Relaxed structures: Gd on Cd2SeTe(110)

The contact is strained to fit the semiconductor's face, in one or more orientations, and the learned potential PET-MAD chose the terminations. DFT then relaxed each cell, with the semiconductor's middle held.

A periodic cell with two interfaces (Cd30Gd32Se19Te18), relaxed in r2SCAN:
99
Lattice="4.5008 6.3242 0 -9.0015 6.3242 0 -3.8559 -0.1562 36.534" pbc="T T T"
Te -2.25 1.58 0
Cd -4.501 6.213 0
Cd 0 6.213 0
Te -6.751 7.905 0
Te -2.25 7.905 0
Cd -4.501 12.537 0
Cd -2.25 3.273 2.25
Se -4.501 4.744 2.25
Se 0 4.743 2.25
Cd -6.751 9.598 2.25
Cd -2.25 9.598 2.25
Se -4.501 11.068 2.25
Te -2.25 1.58 4.5
Cd -9.002 6.213 4.5
Cd -4.501 6.213 4.5
Cd 0 6.213 4.5
Te -6.751 7.905 4.5
Te -2.25 7.905 4.5
Se -0.018 4.654 6.553
Cd -2.366 3.35 6.675
Se -4.598 4.769 6.679
Cd -6.845 9.511 6.773
Cd -2.312 9.488 6.922
Se -4.632 11.059 6.888
Cd -4.019 6.344 8.806
Cd 0.068 5.688 9.025
Te -6.769 7.812 9.07
Cd -1.696 7.955 9.114
Gd -4.5 9.778 9.378
Te -1.993 3.053 9.51
Cd 2.585 5.82 10.311
Gd -8.82 8.144 11.392
Gd -1.964 5.842 11.497
Gd -4.18 2.873 11.619
Te -2.732 8.924 11.962
Se -4.599 5.506 12.508
Te 0.701 6.491 12.715
Se -1.676 3.409 12.98
Te -6.591 9.35 13.079
Se -8.873 6.178 13.443
Gd -6.583 4.586 14.333
Gd -4.307 7.657 14.367
Gd -2.011 1.321 14.885
Gd 0.195 4.47 14.869
Gd -3.216 4.507 15.314
Gd -0.924 7.685 15.338
Gd -7.633 7.697 15.611
Gd -5.399 10.816 15.588
Gd -5.389 6.057 17.481
Gd -3.126 9.235 17.521
Gd 1.327 6.051 17.819
Gd -0.9 2.931 17.898
Gd -4.268 2.843 18.501
Gd -2.009 6.113 18.486
Gd -8.829 6.06 18.598
Gd -6.468 9.28 18.642
Gd -6.491 4.511 20.465
Gd -4.313 7.563 20.651
Gd -2.053 1.235 20.945
Gd 0.267 4.571 20.918
Gd -3.153 4.472 21.51
Gd -7.63 7.674 21.611
Gd -0.946 7.702 21.624
Gd -5.295 10.734 21.746
Se -3.036 9.345 22.8
Cd -5.518 5.867 23.168
Se -3.482 2.351 23.405
Se -9.458 6.627 23.54
Se -7.418 9.874 23.452
Te -1.537 5.671 23.916
Gd 1.478 6.135 24.556
Gd -3.684 7.653 24.966
Gd -8.17 8.164 25.542
Gd -3.256 3.804 25.699
Cd -6.102 5.597 25.908
Te -5.903 2.598 26.828
Te -5.616 9.081 26.999
Te -1.767 1.543 27.206
Cd 0.509 4.932 27.248
Cd -8.5 5.406 27.309
Cd -3.663 6.201 27.731
Cd -6.111 3.088 29.68
Cd -1.643 3.035 29.752
Cd -6.082 9.457 29.827
Se -8.336 4.568 29.903
Se -3.838 4.558 29.884
Se -8.402 10.795 29.907
Cd -8.357 6.057 32.034
Cd -3.856 6.057 32.034
Cd 0.645 6.057 32.034
Te -10.607 7.749 32.034
Te -6.106 7.749 32.034
Te -1.605 7.749 32.034
Cd -6.106 3.117 34.284
Cd -1.605 3.117 34.284
Se -8.357 4.587 34.284
Se -3.856 4.587 34.284
Cd -6.106 9.441 34.284
Se -8.357 10.912 34.284

A periodic cell with two interfaces (Cd44Gd50Se25Te25), relaxed in r2SCAN:
144
Lattice="9.0015 6.3242 0 -9.0015 6.3242 0 0.5601 -3.3273 39.1825" pbc="T T T"
Te -2.25 1.58 0
Te 2.25 1.58 0
Cd -4.501 6.213 0
Cd 0 6.213 0
Cd 4.501 6.213 0
Te -2.25 7.905 0
Te 2.25 7.905 0
Cd 0 12.537 0
Cd -2.25 3.273 2.25
Cd 2.25 3.273 2.25
Se -4.501 4.744 2.25
Se 0 4.744 2.25
Se 4.501 4.744 2.25
Cd -2.25 9.598 2.25
Cd 2.25 9.598 2.25
Se 0 11.068 2.25
Cd 0 -0.111 4.5
Te -2.25 1.58 4.5
Te 2.25 1.58 4.5
Cd -4.501 6.213 4.5
Cd 0 6.213 4.5
Cd 4.501 6.213 4.5
Te -2.25 7.905 4.5
Te 2.25 7.905 4.5
Se 4.511 4.6 6.616
Cd -2.152 3.281 6.732
Se -4.452 4.692 6.723
Se 0.141 4.689 6.718
Cd 2.199 9.639 6.741
Cd -2.105 9.675 6.656
Se 0.038 11.181 6.819
Cd 2.294 2.986 6.981
Cd 4.778 6.346 8.501
Te 2.327 7.822 8.976
Te 2.361 1.08 9.094
Te -1.977 1.77 9.118
Te -2.258 8.203 9.11
Gd -0.159 5.98 9.198
Gd -4.122 5.651 9.379
Cd 8.593 5.447 9.58
Te 1.481 4.261 10.999
Se 4.951 5.354 10.981
Gd 4.225 2.627 11.058
Cd -2.024 3.978 11.167
Gd 0.744 9.247 11.215
Se -5.833 4.482 11.367
Gd 4.632 8.219 11.416
Gd 0.298 1.514 11.646
Cd -1.983 7.694 12.044
Gd 7.117 5.038 12.746
Gd -3.888 5.549 13.205
Se 2.995 1.333 13.422
Gd -0.329 5.165 13.379
Gd 3.224 5.24 13.351
Gd -7.358 5.05 13.937
Cd 2.671 8.184 13.984
Gd -2.001 2.085 14.094
Gd -0.355 8.515 14.495
Gd 5.285 2.849 14.784
Gd 1.171 2.413 15.472
Cd -4.417 3.573 15.612
Gd 4.747 6.628 15.969
Gd 7.979 5.51 16.108
Gd -2.032 5.692 16.381
Gd -5.181 6.615 16.372
Gd 1.274 5.942 16.532
Gd 1.743 9.468 16.955
Gd -2.084 2.364 17.504
Gd 3.705 3.881 17.752
Gd -1.805 8.927 17.888
Gd 1.411 -0.031 18.521
Gd -4.531 4.245 18.991
Gd 0.581 3.205 19.237
Gd 3.381 7.265 19.177
Gd 6.444 5.719 19.329
Gd -0.644 6.29 19.612
Gd -4.47 7.551 19.655
Gd 0.767 9.585 20.293
Gd 3.793 4.538 21.213
Gd -0.255 -0.09 21.356
Gd -2.533 2.523 21.408
Cd 2.134 1.967 21.578
Gd 6.662 2.743 21.718
Te -2.881 5.653 21.738
Gd -5.922 5.241 22.073
Gd 0.454 4.8 22.427
Se 0.167 7.689 22.509
Gd 2.935 7.991 22.576
Gd 6.034 5.927 23.425
Gd 0.284 10.333 24
Gd 0.197 1.581 24.061
Se -3.888 2.653 24.106
Gd 3.969 2.587 24.213
Te 2.993 5.535 24.5
Se -2.247 8.596 24.648
Te 2.591 -0.184 24.928
Se -0.64 4.162 25.008
Gd -3.232 5.577 25.133
Gd 0.221 6.93 25.395
Te -1.412 -0.027 26.107
Gd -5.423 1.957 26.448
Se 0.892 9.403 26.677
Cd 4.436 1.388 27.312
Gd 6.875 3.304 27.349
Gd 2.956 4.277 27.431
Gd -1.492 2.994 27.465
Gd 1.279 -0.709 27.799
Cd -4.43 4.806 27.816
Se 1.183 2.127 28.035
Cd -1.7 6.421 28.027
Cd 5.296 6.165 28.29
Cd 1.219 6.64 28.421
Cd -4.025 2.345 29.668
Te -1.254 -1.14 29.798
Cd 5.131 2.603 29.905
Cd -0.499 8.522 29.963
Te -6.28 4.262 30.138
Te -1.795 4.371 30.247
Te 2.853 4.735 30.429
Cd 0.669 3.011 30.66
Cd 2.916 -0.212 32.291
Cd -1.755 -0.055 32.422
Se 5.037 1.44 32.392
Se -3.918 1.502 32.379
Se 0.456 7.798 32.445
Cd -1.746 6.297 32.485
Se 0.622 1.251 32.581
Cd 2.796 6.516 32.609
Cd -3.941 2.886 34.682
Cd 0.56 2.886 34.682
Cd 5.061 2.886 34.682
Te -6.191 4.577 34.682
Te -1.69 4.577 34.682
Te 2.81 4.577 34.682
Te 7.311 4.577 34.682
Cd 0.56 9.21 34.682
Cd -1.69 -0.054 36.932
Cd 2.81 -0.054 36.932
Se -3.941 1.416 36.932
Se 0.56 1.416 36.932
Se 5.061 1.416 36.932
Cd -1.69 6.27 36.932
Cd 2.81 6.27 36.932
Se 0.56 7.74 36.932

A periodic cell with two interfaces (Cd44Gd60Se25Te21), relaxed in r2SCAN:
150
Lattice="0 6.3242 0 -18.003 0 0 -4.2768 -2.6023 41.1997" pbc="T T T"
Te -15.753 1.581 0
Te -11.252 1.581 0
Te -6.751 1.581 0
Te -2.25 1.581 0
Cd -13.502 6.213 0
Cd -9.002 6.213 0
Cd -4.501 6.213 0
Cd 0 6.213 0
Cd -15.753 3.273 2.25
Cd -11.252 3.273 2.25
Cd -6.751 3.273 2.25
Cd -2.25 3.273 2.25
Se -18.003 4.744 2.25
Se -13.502 4.744 2.25
Se -9.002 4.744 2.25
Se -4.501 4.744 2.25
Cd -18.003 -0.111 4.5
Cd -13.502 -0.111 4.5
Cd -9.002 -0.111 4.5
Cd -4.501 -0.111 4.5
Te -15.753 1.581 4.5
Te -11.252 1.581 4.5
Te -6.751 1.581 4.5
Te -2.25 1.581 4.5
Se -4.612 4.648 6.616
Cd -2.331 3.274 6.675
Se -18.082 4.706 6.665
Se -13.413 4.697 6.66
Se -9.016 4.764 6.711
Cd -11.158 3.178 6.779
Cd -15.748 3.358 6.759
Cd -6.844 2.984 7.028
Cd -13.925 0.335 8.511
Cd -18.075 0.298 8.569
Te -3.086 1.411 8.782
Te -10.398 1.522 9.148
Gd -9.109 4.292 9.433
Gd -4.078 4.622 9.362
Cd -6.718 2.107 9.635
Te -15.602 4.16 9.719
Cd -16.282 1.389 10.416
Gd -12.964 2.685 10.448
Se -1.481 4.626 10.616
Cd -6.699 -0.426 10.857
Se -11.395 4.858 11.259
Gd -1.366 1.258 11.4
Cd -4.389 1.477 11.513
Gd -14.054 -0.377 11.647
Gd -9.488 0.556 12.221
Gd -17.224 4.095 12.44
Gd -6.506 3.408 12.55
Gd -3.464 4.852 12.8
Cd -16.711 0.8 13.299
Te -12.326 1.439 13.273
Cd -6.27 0.181 13.57
Te -9.217 3.299 13.631
Se -1.453 2.983 13.747
Se -14.556 4.188 13.657
Gd -11.907 4.815 14.46
Gd -3.661 1.719 14.972
Gd -14.429 2.014 15.47
Gd -8.467 -0.994 15.733
Gd -19.514 5.118 15.689
Gd -10.589 1.636 15.839
Gd -17.881 1.981 15.922
Gd -7.084 2.074 15.868
Gd -16.023 5.264 15.873
Gd -5.036 4.93 15.973
Gd -10.647 4.143 18.229
Gd -12.563 0.761 18.422
Gd -5.171 0.945 18.529
Gd -14.153 3.942 18.463
Gd -19.671 0.84 18.59
Gd -16.074 0.936 18.715
Gd -8.815 0.909 18.699
Gd -3.305 3.979 18.718
Gd -17.829 4.062 18.687
Gd -7.067 4.122 18.651
Gd -12.377 -1.215 21.243
Gd -10.628 2.099 21.249
Gd -14.209 1.895 21.338
Gd -15.988 -1.3 21.392
Gd -8.811 -1.117 21.448
Gd -5.197 -1.14 21.364
Gd -6.967 2.11 21.383
Gd -3.332 1.899 21.483
Gd -19.505 -1.14 21.571
Gd -17.865 1.905 21.657
Gd -12.178 0.868 24.046
Gd -5.39 1.048 24.102
Gd -14.192 3.838 24.165
Gd -10.587 4.126 24.236
Gd -3.425 4.056 24.163
Gd -8.779 1.197 24.293
Gd -15.81 0.613 24.351
Gd -6.926 4.261 24.468
Gd -17.793 3.944 24.565
Gd -19.977 0.986 25.001
Cd -12.756 -1.057 26.404
Se -17.844 -0.256 26.443
Se -15.817 2.657 26.366
Cd -4.445 -0.671 26.574
Cd -10.224 0.211 26.939
Cd -7.354 0.155 26.962
Gd -4.95 2.381 27.299
Gd -13.164 2.076 27.355
Gd -8.926 3.559 27.403
Gd -15.535 -1.276 27.71
Gd -19.799 4.458 27.86
Gd -17.446 1.587 28.58
Cd -20.683 0.951 28.867
Se -10.977 2.646 29.194
Gd -12.18 -1.083 29.349
Gd -5.407 -1.007 29.411
Se -6.957 2.846 29.432
Te -14.604 0.811 29.961
Gd -8.886 0.77 29.994
Se -3.384 3.448 30.011
Te -17.526 4.312 30.027
Cd -14.628 3.775 30.461
Cd -20.497 -0.183 31.455
Gd -5.154 2.07 31.634
Gd -12.199 2.333 31.746
Te -10.976 -0.655 32.059
Te -6.835 -0.62 32.056
Cd -8.988 3.128 32.149
Cd -19.871 0.403 34.09
Se -4.338 2.272 34.33
Se -13.285 2.209 34.387
Se -17.856 2.279 34.397
Cd -11.034 0.724 34.607
Cd -6.458 0.745 34.609
Se -8.771 2.075 34.673
Cd -15.69 1.057 34.844
Te -20.029 -1.022 36.699
Te -15.529 -1.022 36.699
Te -11.028 -1.022 36.699
Te -6.527 -1.022 36.699
Cd -17.779 3.611 36.699
Cd -13.278 3.611 36.699
Cd -8.778 3.611 36.699
Cd -4.277 3.611 36.699
Cd -20.029 0.671 38.95
Cd -15.529 0.671 38.95
Cd -11.028 0.671 38.95
Cd -6.527 0.671 38.95
Se -17.779 2.141 38.95
Se -13.278 2.141 38.95
Se -8.778 2.141 38.95
Se -4.277 2.141 38.95
